Relaxed crystal structures

La2CoTiO6 (P21/c), relaxed in r2SCAN+U:
{"group": "P2_1/n", "cell": {"a": 5.561, "b": 5.64, "c": 7.89, "beta": 89.88}, "sites": [["La", "4e", 0.9916, 0.0412, 0.2506], ["Co", "2b", 0.5, 0, 0], ["Ti", "2c", 0, 0.5, 0], ["O", "4e", 0.0817, 0.4787, 0.2413], ["O", "4e", 0.7197, 0.2975, 0.0418], ["O", "4e", 0.7007, 0.2808, 0.4548]]}

La2MgHfO6 (R-3), relaxed in r2SCAN+U:
{"group": "R-3", "cell": {"a": 5.732, "c": 13.781}, "sites": [["La", "6c", 0, 0, 0.2482], ["Mg", "3a", 0, 0, 0], ["Hf", "3b", 0, 0, 0.5], ["O", "18f", 0.5855, 0.999, 0.2499]]}

La2CoHfO6 (P21/c), relaxed in r2SCAN+U:
{"group": "P2_1/c", "cell": {"a": 8.221, "b": 5.594, "c": 5.77, "beta": 89.05}, "sites": [["La", "4e", 0.221, 0.9869, 0.0538], ["Co", "2c", 0, 0.5, 0], ["Hf", "2d", 0.5, 0.5, 0], ["O", "4e", 0.2591, 0.0965, 0.472], ["O", "4e", 0.0417, 0.6999, 0.2987], ["O", "4e", 0.4412, 0.7058, 0.2933]]}
